Relaxed crystal structures

ZrAu2Al2 (I4/mmm), relaxed in r2SCAN:
{"group": "I4/mmm", "cell": {"a": 3.959, "c": 11.672}, "sites": [["Zr", "2a", 0, 0, 0], ["Au", "4e", 0, 0, 0.387], ["Al", "4d", 0, 0.5, 0.25]]}

ZrAu2Al2 (P-3m1), relaxed in r2SCAN:
{"group": "P-3m1", "cell": {"a": 4.385, "c": 5.861}, "sites": [["Zr", "1a", 0, 0, 0], ["Au", "2d", "1/3", "2/3", 0.2329], ["Al", "2d", "1/3", "2/3", 0.6685]]}

ZrAu2Al2 (P4/nmm), relaxed in r2SCAN:
{"group": "P4/nmm", "origin": 2, "cell": {"a": 4.102, "c": 10.784}, "sites": [["Zr", "2c", 0.25, 0.25, 0.2552], ["Al", "2a", 0.75, 0.25, 0], ["Au", "2b", 0.75, 0.25, 0.5], ["Au", "2c", 0.25, 0.25, 0.8605], ["Al", "2c", 0.25, 0.25, 0.6388]]}

ZrAu2Al2 (Pbcm), relaxed in r2SCAN:
{"group": "Pbcm", "cell": {"a": 8.157, "b": 7.591, "c": 5.662}, "sites": [["Zr", "4d", 0.2494, 0.4087, 0.25], ["Au", "4d", 0.0743, 0.0616, 0.25], ["Au", "4c", 0.5549, 0.25, 0], ["Al", "4d", 0.3809, 0.03, 0.25], ["Al", "4c", 0.8748, 0.25, 0]]}

ZrAu2Al2 (F-43m), relaxed in r2SCAN:
{"group": "F-43m", "cell": {"a": 12.855}, "sites": [["Zr", "24f", 0.2194, 0, 0], ["Au", "4a", 0, 0, 0], ["Au", "4b", 0.5, 0.5, 0.5], ["Au", "24g", -0.0149, 0.25, 0.25], ["Au", "16e", 0.1527, 0.1527, 0.1527], ["Al", "16e", 0.8434, 0.8434, 0.8434], ["Al", "16e", 0.3633, 0.3633, 0.3633], ["Al", "16e", 0.6223, 0.6223, 0.6223]]}

ZrAu2Al2 (F-43m), no spin, relaxed in r2SCAN:
{"group": "F-43m", "cell": {"a": 12.797}, "sites": [["Zr", "24f", 0.2184, 0, 0], ["Al", "4a", 0, 0, 0], ["Al", "4b", 0.5, 0.5, 0.5], ["Al", "24g", -0.0065, 0.25, 0.25], ["Al", "16e", 0.1559, 0.1559, 0.1559], ["Au", "16e", 0.8428, 0.8428, 0.8428], ["Au", "16e", 0.3634, 0.3634, 0.3634], ["Au", "16e", 0.6137, 0.6137, 0.6137]]}

ZrAu2Al2 (I4/mmm), relaxed in r2SCAN:
{"group": "I4/mmm", "cell": {"a": 3.329, "c": 15.86}, "sites": [["Zr", "2a", 0, 0, 0], ["Au", "4e", 0, 0, 0.3752], ["Al", "4e", 0, 0, 0.1988]]}

ZrAu2Al2 (I222), relaxed in r2SCAN:
{"group": "I222", "cell": {"a": 11.195, "b": 11.36, "c": 5.729}, "sites": [["Zr", "8k", 0.2363, 0.3684, 0.7394], ["Au", "8k", 0.1494, 0.1138, 0.7347], ["Al", "8k", 0.362, 0.1241, 0.7434], ["Al", "2a", 0, 0, 0], ["Al", "2c", 0, 0, 0.5], ["Au", "2b", 0.5, 0, 0], ["Au", "2d", 0, 0.5, 0], ["Au", "4g", 0, 0.2485, 0], ["Al", "4h", 0.5, 0.742, 0]]}

ZrAu2Al2 (C2/m), relaxed in r2SCAN:
{"group": "C2/m", "cell": {"a": 10.197, "b": 4.391, "c": 9.08, "beta": 120.63}, "sites": [["Zr", "4i", 0.1569, 0, 0.1869], ["Au", "4i", 0.1382, 0, 0.8047], ["Au", "4i", 0.4403, 0, 0.6105], ["Al", "4i", 0.1665, 0, 0.5391], ["Al", "4i", 0.4084, 0, 0.063]]}

ScAu2Al2 (Pbcm), no spin, relaxed in r2SCAN:
{"group": "Pbcm", "cell": {"a": 8.256, "b": 7.523, "c": 5.657}, "sites": [["Sc", "4d", 0.2497, 0.4079, 0.25], ["Au", "4d", 0.0702, 0.0651, 0.25], ["Au", "4c", 0.5458, 0.25, 0], ["Al", "4d", 0.3735, 0.0258, 0.25], ["Al", "4c", 0.867, 0.25, 0]]}

ScAu2Al2 (C2/m), no spin, relaxed in r2SCAN:
{"group": "C2/m", "cell": {"a": 10.032, "b": 4.383, "c": 9.157, "beta": 119.17}, "sites": [["Sc", "4i", 0.1641, 0, 0.194], ["Au", "4i", 0.1331, 0, 0.8062], ["Au", "4i", 0.4406, 0, 0.6132], ["Al", "4i", 0.1622, 0, 0.5416], ["Al", "4i", 0.4037, 0, 0.0597]]}
